Relaxed structures: P4/nmm ZrSiS(001) on Fm-3m CaS(100)

5 cells of ZrSiS(001) on 4 of CaS(100), with [2-10] along [011]; the film is strained by +1.4% and +1.4% in the plane and −0.8% along its normal. The learned potential PET-MAD placed the film on the substrate, for up to three pairs of terminations. DFT then relaxed up to 6 Å on each side of the interface, with the rest of the substrate held and the rest of the film rigid, and the same atoms of each slab alone.

The strained slab of P4/nmm ZrSiS(001) alone (20 S, 20 Si and 20 Zr atoms), relaxed in r2SCAN+rVV10:
60
Lattice="8.0386 0 0 0 8.0386 0 0 0 28" pbc="T T F"
S 4.004 0.007 6.873
S 7.219 1.615 6.873
S 2.396 3.222 6.873
S 5.611 4.83 6.873
S 0.788 6.438 6.873
Zr 1.592 0.811 7.835
Zr 4.808 2.418 7.835
Zr 8.023 4.026 7.835
Zr 3.2 5.634 7.835
Zr 6.415 7.242 7.835
Si 8.023 0.006 9.985
Si 5.611 0.81 9.985
Si 3.2 1.613 9.985
Si 0.788 2.418 9.985
Si 6.416 3.221 9.985
Si 4.004 4.026 9.985
Si 1.592 4.829 9.985
Si 7.219 5.634 9.985
Si 4.808 6.437 9.985
Si 2.396 7.241 9.985
Zr 4.004 0.006 12.158
Zr 7.22 1.613 12.158
Zr 2.397 3.221 12.158
Zr 5.612 4.829 12.158
Zr 0.789 6.437 12.158
S 1.592 0.809 13.023
S 4.808 2.417 13.023
S 8.023 4.025 13.023
S 3.2 5.632 13.023
S 6.415 7.24 13.023
S 4.003 0.003 14.99
S 7.219 1.611 14.99
S 2.396 3.219 14.99
S 5.611 4.826 14.99
S 0.788 6.434 14.99
Zr 1.592 0.806 15.856
Zr 4.808 2.414 15.856
Zr 8.023 4.022 15.856
Zr 3.2 5.629 15.856
Zr 6.415 7.237 15.856
Si 8.022 0.004 18.005
Si 5.612 0.807 18.006
Si 3.198 1.612 18.005
Si 0.789 2.415 18.006
Si 6.414 3.22 18.005
Si 4.004 4.023 18.006
Si 1.591 4.827 18.005
Si 7.219 5.63 18.006
Si 4.806 6.435 18.005
Si 2.396 7.238 18.006
Zr 4.006 0.007 20.156
Zr 7.221 1.615 20.156
Zr 2.398 3.223 20.156
Zr 5.614 4.83 20.156
Zr 0.79 6.438 20.156
S 1.592 0.81 21.084
S 4.808 2.418 21.084
S 8.023 4.026 21.084
S 3.2 5.633 21.084
S 6.415 7.241 21.084
